Relaxed point defects in CdGaSbTe (Pmn21)

Each is one defect in a periodic cell, named by the atoms that it adds and removes. Nearby atoms may have rearranged, and its site needn't be the most stable one. Unless it was free, the lattice is the bulk crystal's, which may come from another functional.

One Te vacancy (Cd12Ga12Sb12Te11, charge +2), relaxed in r2SCAN+rVV10:
47
Lattice="0 8.9776 -6.3418 0 8.9776 6.3418 13.1947 0 0" pbc="T T T"
Te 2.247 10.141 -4.504
Te 10.946 10.139 -4.5
Te 6.597 10.156 -4.503
Ga 6.595 12.471 -3.19
Cd 2.195 7.679 -3.069
Cd 6.601 7.694 -3.085
Cd 11.007 7.675 -3.068
Ga 2.26 12.447 -3.128
Ga 10.933 12.445 -3.125
Sb -0.001 3.514 -1.714
Sb 4.454 3.462 -1.665
Sb 8.743 3.461 -1.667
Sb 0.001 12.412 -1.729
Sb 4.438 12.397 -1.661
Sb 8.751 12.396 -1.661
Te 0.005 7.806 -1.329
Te 4.399 7.778 -1.334
Te 8.803 7.771 -1.335
Ga 0.003 5.521 -0.001
Ga 4.434 5.484 0.009
Ga 8.768 5.479 0.012
Ga 4.428 14.421 -0.009
Ga 8.769 14.422 -0.01
Cd 4.432 1.32 0.06
Cd 8.762 1.322 0.06
Cd 4.41 10.242 0.076
Cd 8.772 10.238 0.071
Cd 13.193 10.263 0.055
Cd 13.192 1.722 0.334
Ga 0.002 14.061 0.257
Sb 2.205 5.447 1.473
Sb 10.998 5.444 1.474
Sb 6.599 5.556 1.533
Sb 2.252 14.517 1.511
Sb 6.599 14.532 1.501
Sb 10.945 14.516 1.509
Te 6.593 10.15 1.846
Te 2.18 10.232 1.831
Te 11.004 10.229 1.825
Cd 2.612 7.715 2.925
Cd 10.59 7.713 2.925
Ga 6.597 12.479 3.131
Ga 2.253 12.506 3.235
Ga 10.943 12.502 3.23
Cd 6.602 7.7 3.297
Te 4.363 7.789 5.054
Te 8.84 7.79 5.055

One Te vacancy (Cd12Ga12Sb12Te11, charge -2), relaxed in r2SCAN+rVV10:
47
Lattice="0 8.9776 -6.3418 0 8.9776 6.3418 13.1947 0 0" pbc="T T T"
Te 11.169 10.133 -4.751
Te 2.021 10.144 -4.749
Te 6.596 10.186 -4.574
Cd 2.177 7.717 -3.227
Cd 11.023 7.703 -3.228
Ga 2.102 12.375 -3.229
Ga 11.096 12.367 -3.229
Cd 6.601 7.702 -3.111
Ga 6.596 12.462 -3.107
Sb 4.333 12.388 -1.688
Sb 8.862 12.387 -1.689
Sb 0.002 3.487 -1.613
Sb 4.303 3.547 -1.627
Sb 8.888 3.543 -1.629
Sb 0.001 12.2 -1.623
Te 0.003 7.776 -1.364
Te 4.357 7.801 -1.35
Te 8.844 7.797 -1.349
Ga 0.014 14.683 -0.606
Cd 4.351 1.258 0.015
Cd 8.839 1.252 0.014
Ga 4.33 14.459 0.02
Ga 8.873 14.456 0.022
Ga 0.008 5.513 0.067
Cd 4.331 10.266 0.134
Cd 8.85 10.264 0.134
Ga 8.901 5.545 0.16
Ga 4.297 5.551 0.161
Cd 13.19 10.152 0.23
Sb 2.028 14.53 1.345
Sb 11.185 14.522 1.339
Sb 6.6 14.52 1.461
Sb 6.6 5.549 1.555
Sb 2.083 5.688 1.732
Sb 11.119 5.676 1.724
Te 6.592 10.264 1.9
Te 2.199 10.087 1.996
Te 10.987 10.085 1.997
Ga 2.119 12.545 3.12
Ga 11.075 12.546 3.125
Cd 6.599 7.748 3.259
Ga 6.594 12.6 3.31
Cd 1.448 7.696 3.906
Cd 11.736 7.698 3.872
Te 4.232 7.754 4.926
Te 8.963 7.753 4.924
Cd 0 9.757 5.632

One Te vacancy (Cd12Ga12Sb12Te11, charge -3, atomic moments summing to 0.5 μB), relaxed in r2SCAN+rVV10:
47
Lattice="0 8.9776 -6.3418 0 8.9776 6.3418 13.1947 0 0" pbc="T T T"
Te 2.02 10.162 -4.747
Te 11.165 10.156 -4.743
Te 6.597 10.193 -4.557
Cd 2.173 7.717 -3.247
Cd 11.028 7.707 -3.245
Ga 2.109 12.401 -3.242
Ga 11.089 12.399 -3.241
Cd 6.6 7.698 -3.109
Ga 6.597 12.482 -3.111
Sb 8.884 3.537 -1.651
Sb 4.335 12.408 -1.689
Sb 8.862 12.413 -1.69
Sb 4.305 3.534 -1.647
Sb 13.192 3.461 -1.609
Sb 0.002 12.23 -1.635
Te 0.004 7.771 -1.372
Te 4.349 7.799 -1.36
Te 8.852 7.796 -1.36
Ga 0.019 14.729 -0.658
Cd 4.353 1.263 0.017
Cd 8.837 1.266 0.014
Ga 4.339 14.472 0.028
Ga 8.864 14.475 0.031
Ga 0.003 5.496 0.08
Ga 4.285 5.529 0.143
Ga 8.911 5.527 0.144
Cd 4.303 10.278 0.124
Cd 8.888 10.28 0.115
Cd 13.192 10.168 0.213
Sb 2.021 14.521 1.338
Sb 11.193 14.52 1.328
Sb 6.598 5.549 1.523
Sb 6.599 14.504 1.477
Sb 2.098 5.721 1.731
Sb 11.1 5.718 1.729
Te 6.599 10.241 1.849
Te 2.195 10.067 1.994
Te 10.991 10.069 1.993
Ga 2.114 12.528 3.109
Ga 11.078 12.532 3.107
Cd 6.598 7.732 3.25
Ga 6.593 12.557 3.289
Cd 1.499 7.636 4.094
Cd 11.69 7.657 4.075
Te 4.314 7.759 4.932
Te 8.882 7.766 4.932
Cd 13.189 9.707 5.593

One Sb vacancy (Cd12Ga12Sb11Te12, charge +3), relaxed in r2SCAN+rVV10:
47
Lattice="0 8.9776 -6.3418 0 8.9776 6.3418 13.1947 0 0" pbc="T T T"
Te 11.037 10.147 -4.494
Te 2.154 10.151 -4.506
Te 6.595 10.177 -4.505
Ga 2.685 12.474 -3.502
Ga 10.501 12.478 -3.504
Cd 6.598 7.692 -3.169
Ga 6.591 12.471 -3.185
Cd 2.302 7.677 -3.069
Cd 10.89 7.669 -3.06
Sb 13.193 3.438 -1.716
Sb 4.408 3.451 -1.65
Sb 8.78 3.449 -1.65
Sb 4.454 12.412 -1.617
Sb 8.73 12.417 -1.621
Te 0.002 7.715 -1.429
Te 4.463 7.771 -1.343
Te 8.727 7.773 -1.337
Cd 13.187 1.318 0.017
Ga 0.002 5.425 -0.036
Ga 4.435 5.484 0.002
Ga 8.755 5.482 0.002
Cd 4.459 10.202 0.038
Cd 8.734 10.21 0.037
Ga 4.461 14.513 -0.047
Ga 8.731 14.516 -0.047
Cd 4.412 1.297 0.076
Cd 8.785 1.298 0.084
Ga 13.193 14.923 0.447
Cd -0.001 9.632 0.55
Sb 6.595 5.534 1.523
Sb 2.183 5.623 1.459
Sb 11.011 5.622 1.455
Sb 2.317 14.491 1.516
Sb 6.596 14.484 1.505
Sb 10.875 14.49 1.517
Te 6.596 10.198 1.841
Te 2.317 10.196 1.863
Te 10.876 10.195 1.863
Cd 6.601 7.72 3.19
Ga 2.221 12.496 3.225
Ga 6.595 12.481 3.198
Ga 10.969 12.494 3.226
Cd 2.291 7.711 3.29
Cd 10.906 7.708 3.287
Te 0 7.796 4.957
Te 4.457 7.82 5.009
Te 8.744 7.823 5.011

One Sb vacancy (Cd12Ga12Sb11Te12, charge -3), relaxed in r2SCAN+rVV10:
47
Lattice="0 8.9776 -6.3418 0 8.9776 6.3418 13.1947 0 0" pbc="T T T"
Te 6.589 10.147 -4.491
Te 10.983 10.244 -4.392
Te 2.209 10.25 -4.383
Cd 2.105 7.645 -3.219
Cd 11.097 7.642 -3.221
Ga 6.593 12.469 -3.099
Cd 6.608 7.681 -2.94
Ga 11.407 12.436 -2.48
Ga 1.78 12.455 -2.475
Sb 4.322 3.426 -1.669
Sb 8.869 3.424 -1.669
Sb -0.001 3.472 -1.641
Sb 4.385 12.443 -1.638
Sb 8.802 12.437 -1.638
Te 4.287 7.714 -1.293
Te 8.921 7.711 -1.285
Te 0.003 7.836 -1.286
Cd 13.188 10.842 -0.93
Ga 0.001 14.156 -0.798
Cd 4.323 1.236 0.089
Cd 8.857 1.239 0.094
Ga 4.281 5.401 0.138
Ga 8.917 5.395 0.142
Ga 13.193 5.491 0.09
Cd 4.383 10.268 0.093
Cd 8.804 10.266 0.1
Ga 4.36 14.429 0.104
Ga 8.836 14.424 0.101
Cd 0.003 1.355 0.191
Sb 1.99 14.474 1.338
Sb 11.204 14.467 1.336
Sb 6.598 5.482 1.504
Te 1.972 10.27 1.574
Te 11.214 10.262 1.58
Sb 6.601 14.555 1.568
Sb 2.098 5.375 1.745
Sb 11.098 5.366 1.752
Te 6.59 10.153 1.884
Cd 2.096 7.828 3.089
Cd 11.088 7.822 3.096
Ga 2.142 12.487 3.084
Ga 11.051 12.483 3.085
Cd 6.595 7.638 3.289
Ga 6.596 12.501 3.255
Te 4.327 7.755 4.968
Te 8.861 7.754 4.974
Te -0.001 7.939 4.99

One Sb vacancy (Cd12Ga12Sb11Te12, charge +1), relaxed in r2SCAN+rVV10:
47
Lattice="0 8.9776 -6.3418 0 8.9776 6.3418 13.1947 0 0" pbc="T T T"
Te 2.149 10.175 -4.466
Te 6.6 10.222 -4.49
Te 11.052 10.209 -4.444
Ga 2.679 12.498 -3.423
Ga 10.588 12.538 -3.362
Cd 2.219 7.577 -3.187
Cd 10.959 7.628 -3.148
Cd 6.596 7.718 -3.121
Ga 6.614 12.526 -3.144
Sb 13.193 3.425 -1.681
Sb 4.371 3.479 -1.648
Sb 8.814 3.474 -1.643
Sb 4.484 12.478 -1.56
Sb 8.734 12.495 -1.549
Te 0.005 7.72 -1.386
Te 4.375 7.775 -1.383
Te 8.799 7.775 -1.357
Ga 13.108 13.871 -0.625
Cd 13.189 1.246 0.006
Ga 0.007 5.416 0.008
Ga 4.42 5.506 0.024
Ga 8.784 5.494 0.037
Cd 4.452 10.21 0.025
Cd 8.736 10.223 0.028
Cd 4.392 1.298 0.073
Cd 8.817 1.306 0.093
Ga 4.316 14.516 0.142
Ga 8.848 14.53 0.158
Cd 0.002 9.686 0.558
Sb 1.95 14.474 1.336
Sb 11.192 14.516 1.386
Sb 6.601 5.585 1.54
Sb 2.188 5.653 1.517
Sb 11.024 5.667 1.52
Sb 6.58 14.521 1.528
Te 2.323 10.242 1.882
Te 6.593 10.208 1.865
Te 10.873 10.264 1.871
Ga 6.592 12.527 3.234
Ga 2.194 12.624 3.176
Ga 10.991 12.631 3.191
Cd 6.608 7.742 3.276
Cd 2.182 7.779 3.348
Cd 11.016 7.805 3.335
Te 4.42 7.795 5.045
Te 13.19 7.692 5.065
Te 8.789 7.806 5.054

One Sb vacancy (Cd12Ga12Sb11Te12, charge -1), relaxed in r2SCAN+rVV10:
47
Lattice="0 8.9776 -6.3418 0 8.9776 6.3418 13.1947 0 0" pbc="T T T"
Te 6.591 10.231 -4.526
Te 2.116 10.382 -4.285
Te 11.079 10.391 -4.286
Cd 2.168 7.662 -3.398
Cd 11.05 7.669 -3.395
Ga 6.588 12.552 -3.198
Cd 6.605 7.766 -3.039
Ga 1.987 12.819 -2.667
Ga 11.173 12.81 -2.691
Sb 4.352 3.449 -1.662
Sb 8.84 3.445 -1.666
Sb 0 3.334 -1.63
Sb 4.448 12.527 -1.649
Sb 8.729 12.528 -1.65
Te 0.011 7.621 -1.462
Te 4.283 7.748 -1.428
Te 8.927 7.746 -1.43
Ga 13.169 13.778 -1.101
Cd 8.72 10.25 -0.085
Cd 4.461 10.252 -0.078
Ga 4.374 5.484 0.029
Ga 8.82 5.482 0.024
Ga 13.192 5.388 0.062
Cd 0.004 1.155 0.169
Cd 4.259 1.334 0.176
Cd 8.924 1.339 0.182
Ga 4.384 14.45 0.154
Ga 8.816 14.451 0.154
Cd 0.002 9.557 0.508
Sb 1.939 14.407 1.239
Sb 11.261 14.405 1.242
Sb 6.598 5.624 1.49
Sb 2.191 5.526 1.569
Sb 10.998 5.537 1.567
Sb 6.6 14.558 1.601
Te 2.319 10.248 1.81
Te 6.595 10.171 1.816
Te 10.869 10.247 1.799
Cd 2.251 7.756 3.224
Cd 10.942 7.767 3.227
Ga 6.595 12.479 3.225
Ga 2.155 12.617 3.16
Ga 11.042 12.604 3.158
Cd 6.599 7.743 3.329
Te -0.001 7.633 4.921
Te 4.384 7.808 5.095
Te 8.813 7.811 5.099

One Sb vacancy (Cd12Ga12Sb11Te12, charge -2, atomic moments summing to 0.5 μB), relaxed in r2SCAN+rVV10:
47
Lattice="0 8.9776 -6.3418 0 8.9776 6.3418 13.1947 0 0" pbc="T T T"
Te 2.233 10.097 -4.472
Te 6.599 10.125 -4.478
Te 10.985 10.125 -4.443
Cd 6.6 7.643 -3.057
Ga 6.599 12.438 -3.092
Cd 2.1 7.65 -2.964
Cd 11.104 7.667 -2.953
Ga 2.204 12.368 -2.982
Ga 10.997 12.417 -2.963
Cd 0.016 12.549 -1.693
Sb 4.367 3.382 -1.649
Sb 8.817 3.378 -1.643
Sb 13.188 3.402 -1.623
Sb 4.442 12.34 -1.617
Sb 8.752 12.35 -1.611
Te 4.405 7.739 -1.288
Te 8.793 7.744 -1.286
Te 0.01 7.876 -1.118
Ga 0.005 5.473 0.024
Ga 4.374 14.396 0.037
Ga 8.81 14.404 0.043
Cd 0 1.234 0.123
Cd 4.404 1.195 0.072
Cd 8.813 1.203 0.097
Ga 4.357 5.417 0.054
Ga 8.835 5.418 0.053
Ga 13.176 14.455 0.147
Cd 4.308 10.216 0.196
Cd 8.868 10.221 0.197
Sb 6.597 5.442 1.511
Sb 6.592 14.471 1.532
Sb 2.19 5.413 1.584
Sb 11.008 5.431 1.577
Te 1.92 10.188 1.645
Te 11.256 10.198 1.644
Sb 2.215 14.47 1.6
Sb 10.963 14.484 1.616
Te 6.589 10.117 1.877
Cd 2.157 7.765 3.106
Cd 11.022 7.778 3.108
Ga 2.169 12.328 3.171
Ga 11.01 12.333 3.175
Ga 6.593 12.432 3.235
Cd 6.597 7.607 3.257
Te 4.353 7.711 4.969
Te 8.837 7.722 4.979
Te 13.187 7.734 5.008

One Sb vacancy (Cd12Ga12Sb11Te12, charge -4, atomic moments summing to 0.5 μB), relaxed in r2SCAN+rVV10:
47
Lattice="0 8.9776 -6.3418 0 8.9776 6.3418 13.1947 0 0" pbc="T T T"
Te 6.593 10.193 -4.492
Te 2.175 10.233 -4.431
Te 11.017 10.235 -4.436
Cd 2.132 7.681 -3.19
Cd 11.073 7.683 -3.196
Cd 6.604 7.693 -3.051
Ga 6.593 12.491 -2.974
Ga 1.432 12.449 -2.53
Ga 11.752 12.442 -2.529
Sb 4.207 12.464 -1.753
Sb 8.978 12.464 -1.752
Sb 4.357 3.439 -1.652
Sb 8.833 3.442 -1.653
Sb 13.193 3.466 -1.634
Te 4.342 7.757 -1.319
Te 8.864 7.756 -1.318
Te 0.002 7.884 -1.302
Cd 13.186 10.831 -0.552
Ga 0.005 14.014 -0.585
Ga 13.191 5.544 0.038
Cd 4.36 10.343 0.033
Cd 8.825 10.341 0.034
Cd 4.325 1.245 0.102
Cd 0.002 1.261 0.103
Cd 8.861 1.25 0.103
Ga 4.3 5.447 0.12
Ga 8.895 5.447 0.12
Ga 4.335 14.384 0.061
Ga 8.863 14.385 0.06
Sb 2.034 14.488 1.41
Sb 11.165 14.487 1.407
Sb 6.597 5.462 1.523
Sb 6.6 14.521 1.503
Sb 2.102 5.365 1.664
Sb 11.09 5.364 1.668
Te 2.045 10.232 1.681
Te 11.139 10.228 1.683
Te 6.593 10.176 1.823
Cd 2.113 7.741 3.117
Cd 11.075 7.74 3.121
Ga 2.164 12.495 3.132
Ga 11.028 12.495 3.131
Cd 6.595 7.662 3.245
Ga 6.595 12.5 3.223
Te -0.001 7.803 4.997
Te 4.347 7.758 4.974
Te 8.842 7.76 4.977

One Cd vacancy (Cd11Ga12Sb12Te12, charge -1, atomic moments summing to 0.5 μB), relaxed in r2SCAN+rVV10:
47
Lattice="0 8.9776 -6.3418 0 8.9776 6.3418 13.1947 0 0" pbc="T T T"
Te 1.915 10.248 -4.732
Te 11.282 10.25 -4.737
Te 6.599 10.18 -4.523
Cd 2.182 7.859 -3.239
Cd 11.025 7.86 -3.244
Ga 2.183 12.386 -3.212
Ga 11.016 12.388 -3.213
Cd 6.602 7.693 -3.127
Ga 6.601 12.488 -3.15
Sb 13.193 3.46 -1.665
Sb 0.002 12.434 -1.674
Sb 4.375 12.406 -1.688
Sb 8.823 12.407 -1.687
Sb 4.407 3.415 -1.618
Sb 8.787 3.418 -1.619
Te 0.004 7.758 -1.384
Te 4.368 7.785 -1.396
Te 8.839 7.787 -1.399
Ga 0.007 14.514 -0.052
Ga 4.37 5.497 0.014
Ga 8.829 5.501 0.013
Cd 13.191 10.248 0.046
Ga 4.37 14.419 0.033
Ga 8.831 14.421 0.033
Ga 0.004 5.484 0.057
Cd 4.398 10.243 0.056
Cd 8.792 10.244 0.057
Cd 4.298 1.254 0.169
Cd 8.898 1.255 0.165
Sb 6.599 5.547 1.489
Sb 2.159 14.504 1.541
Sb 6.601 14.475 1.5
Sb 11.046 14.504 1.536
Sb 2.2 5.544 1.554
Sb 11.001 5.546 1.553
Te 2.198 10.13 1.838
Te 10.991 10.129 1.839
Te 6.595 10.164 1.847
Ga 2.233 12.429 3.206
Ga 10.963 12.432 3.203
Ga 6.597 12.476 3.219
Cd 6.595 7.678 3.273
Cd 2.073 7.669 3.352
Cd 11.124 7.667 3.355
Te 4.383 7.763 5.029
Te 8.812 7.764 5.026
Te 0.002 7.958 5.208

One Ga vacancy (Cd12Ga11Sb12Te12, charge -3), loosely relaxed in r2SCAN+rVV10:
47
Lattice="0 8.9776 -6.3418 0 8.9776 6.3418 13.1947 0 0" pbc="T T T"
Te 2.163 10.192 -4.504
Te 6.596 10.178 -4.516
Te 11.03 10.196 -4.508
Ga 2.179 12.586 -3.191
Ga 11.012 12.589 -3.193
Cd 2.083 7.72 -3.077
Cd 6.596 7.689 -3.075
Cd 11.104 7.73 -3.078
Ga 6.595 12.509 -3.134
Sb 4.342 3.49 -1.66
Sb 8.849 3.495 -1.663
Sb 4.373 12.421 -1.662
Sb 8.818 12.426 -1.661
Sb 13.192 12.443 -1.641
Sb 0.001 3.757 -1.522
Te 4.369 7.745 -1.339
Te 13.19 7.669 -1.257
Te 8.821 7.751 -1.338
Cd 0.002 1.423 -0.057
Cd 13.193 10.172 -0.059
Ga 4.377 14.449 0.035
Ga -0.001 14.491 0.018
Ga 8.82 14.453 0.037
Cd 4.355 1.306 0.06
Cd 8.838 1.311 0.057
Cd 4.354 10.231 0.063
Cd 8.835 10.237 0.065
Ga 4.249 5.46 0.163
Ga 8.947 5.463 0.161
Sb 1.845 5.468 1.336
Sb 11.35 5.473 1.337
Sb 6.599 5.521 1.474
Sb 2.191 14.49 1.541
Sb 6.597 14.496 1.518
Sb 11.005 14.498 1.544
Te 2.161 10.116 1.826
Te 11.028 10.12 1.827
Te 6.594 10.19 1.831
Cd 2.174 7.522 3.157
Cd 11.017 7.529 3.156
Cd 6.597 7.673 3.23
Ga 2.067 12.415 3.219
Ga 11.128 12.42 3.22
Ga 6.595 12.488 3.262
Te 0 7.825 5.005
Te 4.371 7.773 4.987
Te 8.823 7.778 4.989

One Ga vacancy (Cd12Ga11Sb12Te12, charge -2, atomic moments summing to 0.5 μB), relaxed in r2SCAN+rVV10:
47
Lattice="0 8.9776 -6.3418 0 8.9776 6.3418 13.1947 0 0" pbc="T T T"
Te 2.19 10.166 -4.501
Te 6.595 10.166 -4.528
Te 11.001 10.175 -4.501
Ga 2.175 12.559 -3.22
Ga 11.006 12.57 -3.217
Cd 6.602 7.7 -3.064
Ga 6.593 12.48 -3.119
Cd 2.088 7.73 -3.026
Cd 11.107 7.737 -3.032
Sb 4.355 12.421 -1.667
Sb 8.83 12.419 -1.665
Sb 13.189 12.442 -1.67
Sb 4.405 3.486 -1.633
Sb 8.789 3.492 -1.632
Sb 0.006 3.622 -1.484
Te 4.384 7.761 -1.318
Te 8.818 7.764 -1.315
Te -0.001 7.685 -1.212
Cd -0.001 1.301 0.025
Cd 4.364 1.263 0.039
Cd 8.828 1.269 0.039
Cd 13.189 10.207 -0.044
Ga 0.002 14.464 0.017
Ga 4.373 14.453 0.023
Ga 8.821 14.453 0.023
Ga 4.312 5.472 0.149
Cd 4.338 10.248 0.085
Cd 8.852 10.25 0.092
Ga 8.883 5.475 0.152
Sb 1.901 5.417 1.263
Sb 11.293 5.426 1.269
Sb 6.597 5.518 1.52
Sb 2.188 14.539 1.545
Sb 6.597 14.524 1.501
Sb 11.008 14.543 1.543
Te 6.593 10.182 1.824
Te 2.135 10.196 1.874
Te 11.054 10.202 1.883
Cd 2.142 7.544 3.069
Cd 11.044 7.546 3.073
Cd 6.599 7.684 3.247
Ga 6.596 12.49 3.205
Ga 2.162 12.516 3.261
Ga 11.033 12.526 3.266
Te 4.329 7.755 4.938
Te 8.864 7.757 4.945
Te -0.001 7.781 4.96

One interstitial Te atom (Cd12Ga12Sb12Te13, charge -2), loosely relaxed in r2SCAN+rVV10:
49
Lattice="0 8.9776 -6.3418 0 8.9776 6.3418 13.1947 0 0" pbc="T T T"
Te 6.557 10.352 -4.724
Te 2.093 10.129 -4.588
Te 11.048 9.953 -4.493
Cd 6.045 7.797 -3.659
Ga 2.179 12.394 -3.172
Ga 6.663 12.562 -3.204
Cd 2.031 7.69 -3.053
Cd 10.863 7.576 -3.003
Ga 11.183 12.148 -2.99
Te 8.256 7.77 -2.031
Sb 4.425 12.362 -1.761
Sb 4.397 3.545 -1.686
Sb 8.847 12.424 -1.678
Sb 0.084 3.669 -1.586
Sb 8.865 3.739 -1.57
Sb 0.122 12.256 -1.476
Te 4.313 7.826 -1.368
Te 13.095 7.793 -1.246
Cd 8.561 10.083 -0.286
Cd 13.084 1.334 -0.094
Ga 4.326 14.373 -0.088
Cd 4.273 1.375 -0.007
Cd 8.934 1.447 0.024
Ga 4.421 5.531 0.049
Ga 8.859 5.935 -0.004
Ga 0.038 14.437 0.004
Ga 8.771 14.461 0.033
Cd 4.535 10.286 0.09
Ga 0.087 5.536 0.232
Cd 13.082 10.202 0.391
Te 10.054 8.127 0.934
Sb 6.491 14.406 1.388
Sb 11.017 14.546 1.446
Sb 11.047 4.913 1.5
Sb 6.649 5.626 1.481
Sb 2.205 14.524 1.5
Sb 2.285 5.578 1.641
Te 2.345 10.182 1.855
Te 6.69 10.269 1.905
Te 11.437 10.311 2.624
Cd 6.672 7.759 3.231
Ga 2.205 12.503 3.18
Cd 2.275 7.763 3.333
Ga 6.674 12.567 3.269
Ga 11.056 12.731 3.287
Cd 10.933 6.946 3.378
Te 13.172 7.715 4.954
Te 4.477 7.792 5.058
Te 8.825 7.811 5.066

One interstitial Te atom (Cd12Ga12Sb12Te13, charge -1, atomic moments summing to 0.6 μB), relaxed in r2SCAN+rVV10:
49
Lattice="0 8.9776 -6.3418 0 8.9776 6.3418 13.1947 0 0" pbc="T T T"
Te 2.139 10.128 -4.565
Te 6.58 10.289 -4.625
Te 11.015 9.986 -4.538
Cd 6.124 7.729 -3.526
Ga 2.167 12.404 -3.178
Ga 6.599 12.58 -3.233
Cd 10.899 7.581 -3.059
Cd 2.069 7.656 -3.117
Ga 11.078 12.196 -3.103
Te 8.366 7.707 -1.882
Sb 4.399 12.383 -1.756
Sb 4.377 3.505 -1.656
Sb 8.791 12.483 -1.741
Sb 0.029 3.587 -1.623
Sb 0.037 12.294 -1.58
Sb 8.786 3.679 -1.533
Te 4.298 7.825 -1.369
Te 13.133 7.776 -1.323
Cd 8.476 10.192 -0.32
Ga 4.339 14.379 -0.073
Cd 4.342 1.337 0.037
Cd 13.147 1.322 -0.026
Cd 8.861 1.384 0.017
Ga 4.404 5.535 0.019
Ga 0.036 14.368 0.043
Ga 8.768 14.455 0.026
Ga 0.097 5.528 0.129
Ga 8.896 5.859 0.095
Cd 4.532 10.294 0.065
Cd 13.169 10.204 0.241
Te 10.136 8.409 0.92
Sb 6.507 14.401 1.405
Sb 6.618 5.642 1.468
Sb 2.216 14.451 1.51
Sb 10.996 14.484 1.457
Sb 11.099 5.169 1.565
Sb 2.265 5.557 1.601
Te 2.356 10.145 1.832
Te 6.662 10.267 1.899
Te 11.672 10.274 2.644
Cd 6.619 7.759 3.228
Ga 2.2 12.436 3.191
Cd 2.246 7.726 3.314
Ga 6.62 12.549 3.269
Ga 10.936 12.663 3.306
Cd 10.988 7.198 3.447
Te 0.043 7.691 5.073
Te 4.446 7.783 5.054
Te 8.775 7.8 5.056

One interstitial Sb atom (Cd12Ga12Sb13Te12, charge +1), relaxed in r2SCAN+rVV10:
49
Lattice="0 8.9776 -6.3418 0 8.9776 6.3418 13.1947 0 0" pbc="T T T"
Te 2.254 10.207 -4.477
Te 6.573 10.22 -4.462
Te 11.024 10.266 -4.482
Cd 2.212 7.689 -3.178
Cd 6.59 7.667 -3.202
Cd 10.941 7.699 -3.2
Ga 2.243 12.545 -3.225
Ga 6.513 12.548 -3.222
Ga 11.011 12.612 -3.161
Sb 8.723 3.349 -1.82
Sb 8.743 12.575 -1.803
Sb 0.029 3.404 -1.747
Sb 0.049 12.539 -1.748
Sb 4.38 12.471 -1.689
Sb 4.372 3.35 -1.62
Te 13.185 7.783 -1.483
Te 4.402 7.778 -1.435
Te 8.763 7.775 -1.449
Te 8.264 16.807 -0.784
Ga 8.75 5.391 -0.197
Ga 0.112 5.495 -0.16
Cd 0.213 10.271 -0.189
Cd 8.696 10.363 -0.181
Ga 4.416 5.494 -0.092
Cd 4.384 10.243 -0.042
Ga 4.407 14.48 -0.027
Cd 4.422 1.174 0.073
Ga 8.727 14.335 0.126
Ga 0.079 14.394 0.106
Cd 0.065 1.424 0.164
Cd 8.797 1.497 0.198
Sb 11.027 5.428 1.2
Sb 6.604 5.525 1.388
Sb 2.232 5.552 1.408
Te 11.071 10.344 1.43
Sb 2.275 14.454 1.534
Sb 11.001 14.451 1.483
Sb 6.524 14.395 1.554
Te 6.589 10.128 1.697
Te 2.213 10.146 1.761
Sb 9.901 7.846 2.122
Cd 2.166 7.685 3.149
Ga 6.465 12.342 3.142
Cd 6.716 7.673 3.154
Ga 2.256 12.413 3.158
Ga 10.99 12.429 3.172
Cd 10.894 7.806 4.621
Te 4.395 7.755 4.898
Te 0.301 7.817 5.281

One interstitial Sb atom (Cd12Ga12Sb13Te12, charge -1), loosely relaxed in r2SCAN+rVV10:
49
Lattice="0 8.9776 -6.3418 0 8.9776 6.3418 13.1947 0 0" pbc="T T T"
Te 2.201 10.157 -4.51
Te 11.077 10.197 -4.489
Te 6.559 10.308 -4.427
Ga 2.188 12.551 -3.302
Cd 6.661 7.646 -3.237
Cd 10.894 7.645 -3.22
Ga 11.033 12.54 -3.221
Ga 6.532 12.622 -3.183
Cd 2.188 7.663 -3.13
Sb 0.041 12.501 -1.76
Sb 4.325 12.542 -1.759
Sb 8.79 12.55 -1.793
Sb 0.056 3.373 -1.735
Sb 8.804 3.547 -1.741
Sb 4.307 3.326 -1.626
Te 4.429 7.764 -1.458
Te 13.141 7.76 -1.464
Te 8.78 7.928 -1.395
Cd 4.234 10.299 -0.178
Ga 0.012 5.451 -0.129
Ga 4.384 5.464 -0.093
Ga 8.788 5.598 -0.121
Cd 0.041 10.278 -0.137
Cd 0.034 1.253 0.03
Cd 8.781 10.432 -0.004
Ga 0.048 14.441 0.008
Ga 4.437 14.488 -0.009
Cd 4.416 1.163 0.094
Te 8.175 16.698 0.064
Ga 8.794 14.226 0.195
Cd 8.853 1.676 0.252
Sb 11.028 5.496 1.342
Sb 2.186 5.584 1.374
Sb 6.578 5.553 1.365
Te 6.424 10.266 1.543
Sb 11.063 14.387 1.515
Sb 2.241 14.498 1.474
Te 11.075 10.169 1.62
Sb 6.52 14.264 1.626
Te 2.166 10.115 1.728
Cd 6.765 7.782 2.956
Ga 2.228 12.41 3.084
Ga 11.056 12.351 3.141
Cd 11.154 7.508 3.193
Cd 2.326 7.661 3.223
Ga 6.491 12.276 3.275
Sb 9.016 8.886 4.063
Te 4.572 7.762 4.886
Te 0.11 7.748 4.988
